Relaxed structures from a DFT study of Ga on Si's site at the C core of the basal 90° Shockley partial in SiC (P63mc)

They can include metastable forms and reference structures, such as a clean host or a free molecule. Learned potentials proposed many of the starting structures, and made any amorphous part.

The defect in the dipole's cell (C448GaSi447, charge +1), relaxed in r2SCAN:
896
Lattice="19.5527 -20.1928 -1.5565 17.7566 20.1928 1.5522 0 0 12.3107" pbc="T T T"
C 8.895 -5.511 -0.069
C 17.575 -17.965 -0.015
Si 19.37 -17.341 -0.011
C 19.454 -15.449 -0.012
Si 15.941 -14.793 -0.013
Si 21.244 -14.822 -0.012
C 15.97 -12.905 -0.013
C 21.283 -12.919 -0.013
Si 14.207 -12.274 -0.014
Si 19.513 -12.287 -0.013
Si 24.853 -12.307 -0.019
C 14.206 -10.402 -0.014
C 19.521 -10.395 -0.012
C 24.866 -10.395 -0.014
Si 12.431 -9.791 -0.017
Si 17.743 -9.765 -0.012
Si 23.084 -9.755 -0.013
Si 28.434 -9.762 -0.016
C 12.414 -7.918 -0.022
C 17.722 -7.872 -0.012
C 23.076 -7.843 -0.01
C 28.442 -7.831 -0.01
Si 8.886 -7.357 -0.04
Si 14.173 -7.283 -0.014
Si 19.49 -7.241 -0.01
Si 24.858 -7.201 -0.009
Si 30.235 -7.209 -0.018
C 14.133 -5.407 -0.011
C 19.438 -5.35 -0.009
C 24.83 -5.286 -0.005
C 30.26 -5.289 -0.022
Si 10.649 -4.892 -0.023
Si 5.408 -4.808 -0.029
Si 15.877 -4.749 -0.008
Si 21.202 -4.708 -0.01
Si 32.081 -4.693 -0.014
Si 26.619 -4.625 0.028
C 10.661 -3.061 -0.013
C 5.486 -2.913 -0.03
C 15.778 -2.857 0
C 21.089 -2.811 -0.012
C 32.16 -2.785 -0.019
Si 13.993 -2.255 0.002
Si 3.762 -2.248 0.002
Si 19.268 -2.199 -0.006
Si 24.648 -2.124 0.01
Si 30.374 -2.116 -0.03
C 13.787 -0.368 0.03
C 19.061 -0.313 -0.002
C 35.996 -0.305 -0.007
C 26.566 -2.686 0.085
C 3.915 -0.387 0.055
Si 11.991 0.227 0.072
Ga 5.812 0.281 0.061
Si 27.183 0.544 0.352
Si 9.405 0.196 1.196
C 8.096 -3.039 1.358
Si 25.069 0.537 1.417
C 8.964 2.084 1.421
C 20.227 -17.979 1.533
C 22.118 -15.463 1.529
C 16.805 -15.432 1.525
Si 18.585 -14.807 1.526
Si 23.917 -14.839 1.526
C 13.326 -12.883 1.526
C 18.623 -12.912 1.526
C 23.951 -12.93 1.525
Si 16.858 -12.28 1.525
Si 22.178 -12.292 1.526
C 11.55 -10.411 1.524
C 16.861 -10.398 1.525
C 22.19 -10.391 1.526
C 27.541 -10.407 1.522
Si 9.774 -9.808 1.521
Si 15.086 -9.776 1.525
Si 20.409 -9.761 1.527
Si 25.761 -9.755 1.525
C 9.767 -7.945 1.508
C 15.065 -7.894 1.524
C 20.392 -7.861 1.528
C 25.762 -7.831 1.529
Si 11.532 -7.328 1.522
Si 16.826 -7.257 1.527
Si 22.167 -7.226 1.529
Si 27.549 -7.192 1.533
C 6.261 -5.453 1.508
C 11.514 -5.468 1.526
C 16.775 -5.371 1.53
C 22.12 -5.33 1.53
C 27.556 -5.269 1.544
Si 8.039 -4.886 1.451
Si 13.246 -4.789 1.528
Si 18.528 -4.726 1.531
Si 23.892 -4.679 1.532
Si 29.383 -4.662 1.531
C 2.88 -2.88 1.541
C 13.174 -2.898 1.54
C 18.416 -2.833 1.534
C 23.779 -2.782 1.533
C 29.451 -2.76 1.531
Si 6.401 -2.379 1.497
Si 11.403 -2.319 1.523
Si 16.613 -2.217 1.541
Si 21.94 -2.178 1.531
Si 33.113 -2.178 1.526
C 21.7 -0.293 1.529
C 33.347 -0.282 1.504
Si 19.895 0.329 1.539
Si 35.156 0.338 1.526
Si 29.928 0.401 1.516
C 3.352 2.195 1.547
C 19.728 2.22 1.541
C 24.916 2.383 1.55
Si 5.183 2.821 1.541
Si 10.753 2.753 1.519
Si 16.155 2.822 1.546
Si 21.468 2.868 1.539
Si 31.86 2.898 1.541
C 5.243 4.719 1.546
C 10.688 4.658 1.532
C 16.069 4.712 1.542
C 21.398 4.75 1.543
C 31.921 4.78 1.541
Si 7.057 5.314 1.51
Si 12.47 5.314 1.54
Si 17.838 5.356 1.541
Si 23.146 5.406 1.548
Si 28.427 5.461 1.545
C 7.079 7.235 1.528
C 12.445 7.225 1.54
C 17.799 7.25 1.541
C 23.12 7.283 1.544
C 28.427 7.322 1.54
Si 10.656 7.855 1.538
Si 16.013 7.869 1.541
Si 21.342 7.889 1.542
Si 26.652 7.918 1.545
C 10.659 9.774 1.541
C 16.007 9.764 1.542
C 21.33 9.765 1.539
C 26.645 9.776 1.535
Si 14.23 10.401 1.542
Si 19.558 10.396 1.541
Si 24.868 10.384 1.536
C 24.867 12.25 1.53
C 14.251 12.308 1.545
C 19.572 12.286 1.541
Si 16.04 12.928 1.544
Si 21.348 12.899 1.538
C 16.094 14.823 1.546
C 21.389 14.781 1.538
Si 17.891 15.448 1.545
Si 16.251 17.992 1.549
Si 27.658 -2.104 1.599
C 11.152 -0.428 1.596
C 1.317 -0.317 1.561
C 16.396 -0.331 1.559
Si 3.124 0.3 1.559
Si 14.573 0.285 1.584
C 14.384 2.177 1.551
C 30.083 2.289 1.554
Si 26.664 2.997 1.596
C 26.666 4.847 1.569
C 17.999 17.345 1.551
C 28.154 -0.243 1.715
C 6.867 -0.597 1.959
C 8.298 -0.559 2.534
Si 8.839 -2.388 2.911
Si 8.885 -7.342 3.043
C 8.884 -5.482 3.018
Si 10.628 -4.842 3.048
Si 24.683 -2.126 3.043
C 30.797 -0.251 3.015
C 24.412 -0.24 3.001
Si 22.55 0.362 3.049
Si 7.944 2.723 2.977
C 7.956 4.644 3.028
C 17.57 -17.964 3.064
Si 19.366 -17.338 3.068
C 19.45 -15.447 3.066
Si 15.95 -14.78 3.065
Si 21.241 -14.821 3.065
C 15.977 -12.897 3.065
C 21.281 -12.919 3.064
Si 14.21 -12.276 3.066
Si 19.511 -12.287 3.065
Si 24.855 -12.308 3.059
C 14.208 -10.405 3.065
C 19.52 -10.395 3.066
C 24.868 -10.396 3.064
Si 12.434 -9.795 3.062
Si 17.742 -9.766 3.065
Si 23.085 -9.756 3.065
Si 28.434 -9.762 3.064
C 12.42 -7.928 3.057
C 17.721 -7.874 3.066
C 23.077 -7.844 3.067
C 28.442 -7.831 3.072
Si 14.175 -7.284 3.061
Si 19.49 -7.242 3.067
Si 24.859 -7.202 3.067
Si 30.235 -7.21 3.074
C 14.136 -5.408 3.063
C 19.437 -5.352 3.07
C 24.832 -5.289 3.068
C 30.261 -5.29 3.082
Si 5.415 -4.816 3.056
Si 15.877 -4.747 3.07
Si 21.2 -4.709 3.069
Si 32.086 -4.7 3.072
Si 26.621 -4.627 3.073
C 10.595 -2.95 3.058
C 5.505 -2.926 3.061
C 15.774 -2.854 3.077
C 21.084 -2.815 3.07
C 32.176 -2.801 3.077
C 26.572 -2.69 3.073
Si 3.787 -2.243 3.068
Si 13.984 -2.249 3.085
Si 19.266 -2.2 3.074
Si 30.406 -2.121 3.068
C 13.701 -0.367 3.14
C 3.981 -0.344 3.095
C 19.054 -0.315 3.073
C 35.987 -0.302 3.078
Si 0.491 0.323 3.095
Si 17.25 0.312 3.086
Si 32.558 0.367 3.054
C 11.664 2.118 3.089
C 6.068 2.15 3.069
C 17.074 2.204 3.082
C 22.357 2.247 3.08
C 32.706 2.256 3.075
C 27.526 2.375 3.143
Si 2.488 2.832 3.089
Si 13.455 2.781 3.091
Si 18.826 2.844 3.078
Si 24.07 2.933 3.1
Si 34.486 2.873 3.075
Si 29.278 3.002 3.088
C 13.379 4.68 3.081
C 18.743 4.73 3.08
C 24.032 4.801 3.097
C 29.3 4.85 3.08
Si 9.76 5.28 3.066
Si 15.158 5.335 3.082
Si 20.5 5.375 3.081
Si 25.782 5.448 3.103
Si 31.071 5.438 3.079
C 9.759 7.209 3.075
C 15.123 7.238 3.081
C 20.464 7.262 3.08
C 25.771 7.311 3.087
Si 7.979 7.864 3.07
Si 13.334 7.859 3.081
Si 18.683 7.879 3.08
Si 23.994 7.905 3.083
Si 29.312 7.921 3.08
C 13.333 9.767 3.082
C 18.673 9.765 3.08
C 23.984 9.77 3.076
Si 11.554 10.418 3.081
Si 16.899 10.398 3.08
Si 22.212 10.391 3.077
C 11.569 12.343 3.084
C 16.919 12.296 3.082
C 22.219 12.271 3.076
Si 13.367 12.949 3.082
Si 18.699 12.917 3.081
Si 23.992 12.869 3.068
C 18.751 14.805 3.083
C 13.41 14.851 3.083
Si 20.536 15.425 3.082
Si 15.221 15.465 3.085
C 15.323 17.365 3.087
Si 18.904 17.978 3.094
Si 11.821 0.217 3.192
Si 5.765 0.278 3.176
Si 27.862 0.569 3.426
Si 8.357 0.221 4.332
C 8.063 -3.005 4.496
Si 29.98 0.542 4.486
C 8.799 2.086 4.511
C 20.227 -17.978 4.605
Si 22.036 -17.358 4.61
C 22.117 -15.462 4.603
C 16.803 -15.433 4.604
Si 18.584 -14.807 4.606
Si 23.918 -14.845 4.599
C 13.323 -12.889 4.605
C 18.622 -12.912 4.605
C 23.953 -12.935 4.598
Si 16.857 -12.28 4.605
Si 22.178 -12.294 4.602
C 11.551 -10.411 4.601
C 16.86 -10.397 4.605
C 22.191 -10.393 4.604
C 27.539 -10.409 4.599
Si 9.775 -9.809 4.596
Si 15.086 -9.774 4.603
Si 20.41 -9.76 4.604
Si 25.761 -9.754 4.603
C 9.768 -7.947 4.581
C 15.064 -7.891 4.602
C 20.394 -7.859 4.606
C 25.761 -7.829 4.607
Si 11.532 -7.326 4.588
Si 16.825 -7.256 4.605
Si 22.17 -7.224 4.606
Si 27.544 -7.183 4.611
C 6.26 -5.459 4.591
C 11.513 -5.462 4.582
C 16.774 -5.371 4.608
C 22.127 -5.325 4.607
C 27.534 -5.245 4.623
Si 8.024 -4.869 4.554
Si 13.253 -4.8 4.603
Si 18.528 -4.727 4.609
Si 23.904 -4.672 4.606
Si 29.338 -4.612 4.607
C 2.895 -2.862 4.613
C 13.19 -2.92 4.614
C 18.415 -2.834 4.612
C 23.813 -2.766 4.598
C 29.334 -2.633 4.603
Si 11.424 -2.369 4.63
Si 6.382 -2.289 4.607
Si 16.614 -2.218 4.617
Si 21.952 -2.176 4.603
Si 33.124 -2.178 4.607
C 1.357 -0.317 4.636
C 16.41 -0.332 4.623
C 21.703 -0.293 4.583
C 33.349 -0.283 4.605
Si 14.598 0.286 4.641
Si 19.894 0.329 4.604
Si 35.153 0.339 4.616
Si 25.117 0.393 4.593
C 3.367 2.191 4.633
C 14.401 2.179 4.624
C 19.724 2.22 4.616
C 24.959 2.286 4.629
C 30.136 2.387 4.619
Si 10.687 2.687 4.603
Si 5.2 2.793 4.634
Si 16.163 2.825 4.621
Si 21.463 2.868 4.616
Si 31.892 2.94 4.616
C 10.657 4.621 4.612
C 5.254 4.695 4.618
C 16.074 4.714 4.619
C 21.395 4.751 4.619
C 26.664 4.834 4.645
C 31.939 4.808 4.617
Si 7.064 5.297 4.59
Si 12.454 5.296 4.617
Si 17.841 5.357 4.619
Si 23.14 5.418 4.625
Si 28.427 5.451 4.628
C 7.08 7.225 4.605
C 12.437 7.215 4.617
C 17.801 7.251 4.619
C 23.116 7.29 4.621
C 28.427 7.316 4.62
Si 10.653 7.854 4.614
Si 16.014 7.87 4.619
Si 21.34 7.892 4.619
Si 26.652 7.916 4.623
C 10.658 9.773 4.618
C 16.008 9.765 4.619
C 21.329 9.767 4.617
C 26.644 9.774 4.613
Si 14.23 10.403 4.619
Si 19.558 10.397 4.618
Si 24.869 10.386 4.614
C 14.251 12.311 4.621
C 19.573 12.287 4.619
C 24.869 12.256 4.607
Si 16.041 12.929 4.621
Si 21.349 12.899 4.616
C 16.094 14.824 4.623
C 21.393 14.781 4.617
Si 17.89 15.45 4.623
C 17.997 17.348 4.631
Si 16.248 17.993 4.629
Si 27.385 -2.075 4.666
C 6.601 -0.388 4.708
Si 3.181 0.3 4.662
Si 26.667 2.979 4.67
C 11.032 -0.539 4.84
C 26.896 -0.235 4.779
C 9.497 -0.556 5.532
Si 8.98 -2.386 5.976
C 17.574 -17.965 6.139
Si 19.369 -17.34 6.144
C 19.453 -15.448 6.143
Si 15.94 -14.793 6.143
Si 21.243 -14.822 6.144
C 15.97 -12.904 6.143
C 21.283 -12.919 6.142
Si 14.207 -12.274 6.142
Si 19.512 -12.287 6.143
Si 24.853 -12.307 6.136
C 14.206 -10.402 6.141
C 19.521 -10.395 6.143
C 24.866 -10.396 6.141
Si 12.431 -9.791 6.139
Si 17.743 -9.765 6.143
Si 23.084 -9.755 6.143
Si 28.434 -9.762 6.139
C 12.414 -7.918 6.135
C 17.722 -7.873 6.144
C 23.076 -7.844 6.145
C 28.442 -7.832 6.145
Si 8.885 -7.354 6.117
Si 14.173 -7.283 6.142
Si 19.491 -7.241 6.145
Si 24.858 -7.201 6.146
Si 30.235 -7.209 6.137
C 8.893 -5.506 6.089
C 14.134 -5.407 6.146
C 19.438 -5.35 6.147
C 30.259 -5.29 6.133
Si 10.648 -4.89 6.135
Si 5.41 -4.811 6.129
Si 15.877 -4.749 6.148
Si 21.202 -4.708 6.146
Si 32.08 -4.694 6.141
C 10.658 -3.059 6.147
C 5.492 -2.924 6.128
C 21.089 -2.811 6.143
C 32.159 -2.785 6.137
Si 19.268 -2.199 6.149
Si 30.373 -2.116 6.125
C 24.254 -0.261 6.104
C 36.002 -0.304 6.147
C 30.638 -0.221 6.079
Si 22.494 0.356 6.132
Si 32.498 0.374 6.124
C 11.692 2.12 6.144
Si 7.954 2.728 6.098
C 7.958 4.648 6.128
Si 9.76 5.284 6.146
Si 7.978 7.863 6.147
Si 23.992 12.867 6.148
C 24.83 -5.286 6.151
Si 26.619 -4.625 6.183
C 15.779 -2.858 6.156
C 26.566 -2.685 6.24
Si 13.995 -2.255 6.159
Si 3.791 -2.236 6.161
Si 24.648 -2.124 6.166
C 13.791 -0.367 6.184
C 4.052 -0.343 6.223
C 19.061 -0.313 6.152
Si 11.998 0.228 6.23
Si 0.497 0.323 6.164
Si 17.243 0.311 6.166
C 6.097 2.148 6.188
C 17.071 2.203 6.162
C 22.349 2.247 6.152
C 32.695 2.257 6.153
C 27.515 2.355 6.221
Si 13.468 2.794 6.154
Si 18.826 2.842 6.158
Si 24.066 2.937 6.151
Si 34.481 2.871 6.156
Si 29.27 2.954 6.174
C 13.384 4.688 6.156
C 18.743 4.729 6.158
C 24.03 4.802 6.157
C 29.294 4.821 6.166
Si 15.161 5.338 6.156
Si 20.501 5.374 6.159
Si 25.782 5.446 6.177
Si 31.065 5.428 6.158
C 9.76 7.211 6.152
C 15.125 7.24 6.157
C 20.464 7.262 6.158
C 25.771 7.31 6.164
Si 13.335 7.859 6.155
Si 18.683 7.879 6.158
Si 23.994 7.905 6.16
Si 29.312 7.922 6.157
C 13.335 9.765 6.157
C 18.673 9.765 6.157
C 23.985 9.77 6.154
Si 11.556 10.412 6.158
Si 16.899 10.399 6.158
Si 22.212 10.391 6.155
C 11.574 12.331 6.161
C 16.919 12.298 6.159
C 22.219 12.27 6.154
Si 13.369 12.946 6.162
Si 18.701 12.919 6.158
C 13.416 14.847 6.165
C 18.755 14.809 6.16
Si 20.542 15.432 6.158
Si 15.224 15.464 6.163
C 15.329 17.363 6.167
Si 18.913 17.98 6.169
Si 5.932 0.251 6.291
Si 27.183 0.545 6.507
Si 9.418 0.205 7.36
C 8.073 -3.032 7.514
Si 8.031 -4.88 7.609
Si 25.069 0.537 7.572
C 8.971 2.096 7.571
C 20.227 -17.98 7.685
C 22.118 -15.464 7.683
C 16.805 -15.432 7.681
Si 18.585 -14.807 7.681
Si 23.918 -14.843 7.676
C 13.326 -12.883 7.681
C 18.623 -12.912 7.681
C 23.952 -12.932 7.675
Si 16.858 -12.28 7.681
Si 22.178 -12.293 7.68
C 11.55 -10.411 7.679
C 16.861 -10.398 7.681
C 22.191 -10.392 7.681
C 27.54 -10.407 7.677
Si 9.774 -9.807 7.676
Si 15.086 -9.776 7.68
Si 20.409 -9.761 7.682
Si 25.761 -9.755 7.68
C 9.767 -7.945 7.662
C 15.065 -7.894 7.679
C 20.392 -7.861 7.684
C 25.762 -7.831 7.684
Si 11.532 -7.326 7.679
Si 16.826 -7.257 7.683
Si 22.168 -7.226 7.684
Si 27.549 -7.192 7.688
C 6.258 -5.459 7.664
C 11.513 -5.466 7.682
C 16.775 -5.371 7.686
C 22.12 -5.33 7.686
C 27.556 -5.269 7.699
Si 13.245 -4.788 7.684
Si 18.529 -4.726 7.686
Si 23.892 -4.679 7.687
Si 29.383 -4.662 7.686
C 2.886 -2.872 7.689
C 13.173 -2.898 7.697
C 18.417 -2.833 7.689
C 23.779 -2.782 7.689
C 29.451 -2.76 7.686
Si 6.374 -2.358 7.675
Si 11.402 -2.312 7.682
Si 16.614 -2.217 7.697
Si 21.94 -2.178 7.687
Si 33.113 -2.178 7.68
C 1.337 -0.318 7.702
C 16.398 -0.331 7.714
C 21.7 -0.293 7.684
C 33.346 -0.282 7.657
Si 3.148 0.302 7.72
Si 14.575 0.285 7.74
Si 19.895 0.329 7.694
Si 35.155 0.338 7.677
Si 29.927 0.402 7.672
C 3.35 2.195 7.705
C 14.385 2.177 7.707
C 19.728 2.22 7.696
C 30.083 2.289 7.71
C 24.916 2.383 7.705
Si 5.18 2.801 7.705
Si 10.754 2.758 7.673
Si 16.155 2.822 7.701
Si 21.468 2.868 7.694
Si 31.86 2.898 7.697
C 5.247 4.702 7.693
C 10.69 4.661 7.687
C 16.07 4.712 7.697
C 21.398 4.75 7.698
C 26.666 4.847 7.725
C 31.92 4.78 7.696
Si 7.056 5.31 7.667
Si 12.471 5.316 7.695
Si 17.839 5.356 7.697
Si 23.146 5.406 7.704
Si 28.427 5.461 7.701
C 7.077 7.232 7.683
C 12.445 7.227 7.695
C 17.8 7.25 7.696
C 23.12 7.283 7.699
C 28.427 7.322 7.695
Si 10.655 7.853 7.693
Si 16.014 7.87 7.697
Si 21.342 7.888 7.697
Si 26.652 7.917 7.7
C 10.659 9.772 7.696
C 16.008 9.764 7.697
C 21.33 9.765 7.694
C 26.645 9.776 7.69
Si 14.23 10.401 7.697
Si 19.558 10.396 7.696
Si 24.868 10.384 7.691
C 14.252 12.309 7.7
C 19.573 12.287 7.696
C 24.868 12.251 7.685
Si 16.041 12.928 7.699
Si 21.348 12.899 7.693
C 16.095 14.824 7.701
C 21.39 14.781 7.693
Si 17.892 15.449 7.7
C 18.002 17.346 7.705
Si 16.253 17.993 7.704
Si 27.657 -2.104 7.754
C 11.166 -0.422 7.752
Si 26.664 2.997 7.752
C 6.752 -0.522 7.902
C 28.153 -0.242 7.871
C 8.287 -0.53 8.612
Si 8.811 -2.359 9.056
Si 7.942 2.718 9.132
C 17.571 -17.965 9.219
Si 19.366 -17.341 9.223
C 19.451 -15.448 9.221
Si 15.951 -14.781 9.221
Si 21.242 -14.821 9.221
C 15.977 -12.898 9.221
C 21.282 -12.919 9.219
Si 14.21 -12.276 9.221
Si 19.512 -12.287 9.22
Si 24.855 -12.309 9.213
C 14.208 -10.405 9.22
C 19.52 -10.395 9.221
C 24.867 -10.396 9.218
Si 12.434 -9.795 9.217
Si 17.743 -9.766 9.221
Si 23.085 -9.756 9.22
Si 28.434 -9.761 9.219
C 12.421 -7.928 9.212
C 17.721 -7.874 9.222
C 23.077 -7.844 9.222
C 28.442 -7.831 9.228
Si 8.884 -7.342 9.196
Si 14.175 -7.284 9.216
Si 19.49 -7.242 9.223
Si 24.859 -7.202 9.223
Si 30.235 -7.21 9.229
C 8.881 -5.484 9.17
C 14.136 -5.408 9.218
C 19.437 -5.352 9.225
C 24.832 -5.289 9.223
C 30.261 -5.29 9.237
Si 5.408 -4.821 9.212
Si 10.62 -4.833 9.202
Si 15.877 -4.747 9.225
Si 21.2 -4.709 9.225
Si 32.086 -4.7 9.227
Si 26.621 -4.627 9.228
C 5.493 -2.948 9.216
C 10.579 -2.939 9.21
C 15.775 -2.854 9.233
C 21.084 -2.815 9.225
C 32.177 -2.801 9.231
C 26.572 -2.69 9.229
Si 3.783 -2.252 9.231
Si 13.985 -2.248 9.24
Si 19.266 -2.2 9.229
Si 24.683 -2.126 9.198
Si 30.406 -2.121 9.224
C 19.054 -0.315 9.229
C 30.798 -0.251 9.17
C 35.986 -0.303 9.224
C 24.412 -0.24 9.157
Si 0.489 0.322 9.239
Si 17.25 0.312 9.242
Si 22.55 0.362 9.205
Si 32.558 0.367 9.208
C 6.066 2.132 9.226
C 11.665 2.12 9.245
C 17.073 2.204 9.238
C 22.357 2.247 9.235
C 32.706 2.256 9.23
Si 2.487 2.831 9.248
Si 13.454 2.782 9.246
Si 18.826 2.844 9.234
Si 34.486 2.873 9.23
Si 29.278 3.002 9.243
C 7.955 4.643 9.184
C 13.379 4.681 9.236
C 18.743 4.73 9.235
C 29.3 4.85 9.235
Si 9.759 5.279 9.222
Si 15.158 5.335 9.237
Si 20.5 5.375 9.236
Si 31.071 5.438 9.235
C 9.759 7.209 9.231
C 15.123 7.238 9.236
C 20.464 7.262 9.235
C 25.771 7.311 9.243
Si 7.979 7.864 9.225
Si 13.334 7.86 9.236
Si 18.683 7.878 9.235
Si 23.994 7.905 9.238
Si 29.312 7.92 9.235
C 13.333 9.767 9.237
C 18.673 9.765 9.234
C 23.984 9.77 9.231
Si 11.554 10.418 9.235
Si 16.899 10.398 9.236
Si 22.212 10.39 9.233
C 11.569 12.343 9.238
C 16.919 12.297 9.237
C 22.218 12.269 9.231
Si 13.367 12.949 9.237
Si 18.7 12.917 9.236
Si 23.991 12.867 9.224
C 18.753 14.807 9.237
C 13.41 14.851 9.238
Si 20.539 15.426 9.234
Si 15.221 15.465 9.239
C 15.322 17.365 9.24
Si 18.909 17.978 9.245
C 3.965 -0.353 9.261
C 13.705 -0.366 9.297
Si 5.766 0.234 9.295
Si 11.826 0.22 9.346
C 27.527 2.375 9.298
Si 24.07 2.933 9.255
C 24.032 4.801 9.253
Si 25.782 5.448 9.258
Si 27.863 0.569 9.583
Si 8.335 0.205 10.441
C 8.062 -3.017 10.646
Si 29.981 0.542 10.641
C 9.768 -7.948 10.735
Si 11.531 -7.325 10.741
C 6.257 -5.462 10.747
C 11.511 -5.461 10.734
Si 8.024 -4.873 10.706
Si 6.381 -2.297 10.744
C 21.703 -0.293 10.738
Si 25.117 0.393 10.749
C 8.795 2.079 10.663
Si 7.066 5.299 10.746
C 20.227 -17.98 10.76
Si 22.038 -17.359 10.763
C 22.118 -15.462 10.758
C 16.803 -15.434 10.76
Si 18.585 -14.808 10.761
Si 23.919 -14.842 10.754
C 13.323 -12.889 10.76
C 18.623 -12.913 10.76
C 23.953 -12.932 10.752
Si 16.858 -12.28 10.76
Si 22.178 -12.293 10.757
C 11.551 -10.412 10.756
C 16.86 -10.397 10.76
C 22.191 -10.392 10.759
C 27.54 -10.408 10.754
Si 9.775 -9.809 10.75
Si 15.086 -9.774 10.758
Si 20.409 -9.76 10.76
Si 25.761 -9.754 10.758
C 15.064 -7.891 10.758
C 20.394 -7.859 10.761
C 25.761 -7.829 10.762
Si 16.825 -7.256 10.76
Si 22.17 -7.224 10.761
Si 27.544 -7.183 10.767
C 16.774 -5.371 10.763
C 22.127 -5.325 10.763
C 27.534 -5.245 10.778
Si 13.252 -4.8 10.757
Si 18.528 -4.727 10.764
Si 23.904 -4.672 10.761
Si 29.338 -4.612 10.763
C 2.88 -2.879 10.764
C 13.188 -2.919 10.767
C 18.415 -2.833 10.768
C 23.813 -2.766 10.754
C 29.335 -2.633 10.759
Si 11.421 -2.367 10.779
Si 16.614 -2.218 10.772
Si 21.952 -2.176 10.758
Si 33.124 -2.178 10.762
Si 27.385 -2.075 10.821
C 6.621 -0.443 10.783
C 1.327 -0.32 10.78
C 16.41 -0.332 10.78
C 33.35 -0.284 10.759
Si 3.143 0.291 10.81
Si 14.598 0.287 10.797
Si 19.894 0.329 10.759
Si 35.155 0.338 10.769
C 3.365 2.187 10.788
C 14.4 2.18 10.78
C 19.724 2.22 10.772
C 24.959 2.286 10.784
C 30.136 2.387 10.775
Si 10.68 2.683 10.756
Si 5.205 2.799 10.785
Si 16.163 2.825 10.777
Si 21.463 2.868 10.771
Si 31.893 2.939 10.772
Si 26.667 2.978 10.825
C 10.657 4.62 10.767
C 5.253 4.704 10.767
C 16.074 4.714 10.774
C 21.395 4.751 10.775
C 26.664 4.834 10.8
C 31.939 4.808 10.772
Si 12.453 5.295 10.771
Si 17.841 5.357 10.774
Si 23.14 5.418 10.78
Si 28.427 5.451 10.784
C 7.081 7.227 10.76
C 12.437 7.215 10.772
C 17.801 7.251 10.774
C 23.116 7.29 10.776
C 28.427 7.315 10.776
Si 10.654 7.855 10.769
Si 16.014 7.87 10.774
Si 21.34 7.891 10.774
Si 26.652 7.916 10.778
C 10.659 9.774 10.773
C 16.008 9.765 10.774
C 21.328 9.766 10.772
C 26.644 9.774 10.768
Si 14.23 10.403 10.774
Si 19.557 10.396 10.773
Si 24.869 10.385 10.769
C 14.251 12.311 10.776
C 19.571 12.285 10.774
C 24.868 12.254 10.763
Si 16.04 12.928 10.776
Si 21.346 12.896 10.77
C 16.093 14.824 10.777
C 21.388 14.774 10.77
Si 17.89 15.448 10.777
C 17.996 17.346 10.78
Si 16.248 17.993 10.78
C 26.895 -0.235 10.935
C 11.029 -0.538 10.993
C 9.484 -0.56 11.664
Si 8.982 -2.395 12.115
C 30.639 -0.221 12.235
Si 7.95 2.739 12.248
C 24.253 -0.261 12.26
Si 0.489 0.32 12.321
Si 17.243 0.311 12.322
Si 22.494 0.356 12.287
Si 32.5 0.373 12.28
C 11.689 2.118 12.3
C 6.114 2.249 12.35
C 17.071 2.203 12.318
C 22.349 2.247 12.307
C 32.696 2.256 12.309
Si 13.466 2.793 12.31
Si 18.826 2.842 12.314
Si 24.066 2.937 12.306
Si 34.482 2.87 12.311
Si 29.27 2.954 12.329
C 7.97 4.66 12.284
C 13.383 4.687 12.311
C 18.743 4.729 12.314
C 24.03 4.802 12.312
C 29.294 4.821 12.321
Si 9.763 5.289 12.3
Si 15.16 5.338 12.311
Si 20.5 5.374 12.314
Si 25.782 5.446 12.332
Si 31.065 5.428 12.313
C 9.763 7.216 12.308
C 15.125 7.239 12.312
C 20.464 7.262 12.314
C 25.771 7.31 12.319
Si 7.98 7.865 12.302
Si 13.335 7.858 12.31
Si 18.683 7.878 12.313
Si 23.994 7.905 12.315
Si 29.312 7.921 12.312
C 13.334 9.764 12.312
C 18.673 9.764 12.313
C 23.984 9.769 12.309
Si 11.556 10.413 12.313
Si 16.898 10.398 12.314
Si 22.211 10.39 12.311
C 11.574 12.332 12.317
C 16.917 12.296 12.315
C 22.218 12.269 12.309
Si 13.369 12.946 12.317
Si 18.699 12.916 12.313
Si 23.991 12.866 12.304
C 13.416 14.847 12.32
C 18.75 14.805 12.315
Si 20.535 15.424 12.31
Si 15.224 15.464 12.318
C 15.329 17.363 12.321
Si 18.905 17.976 12.322
C 27.515 2.355 12.376
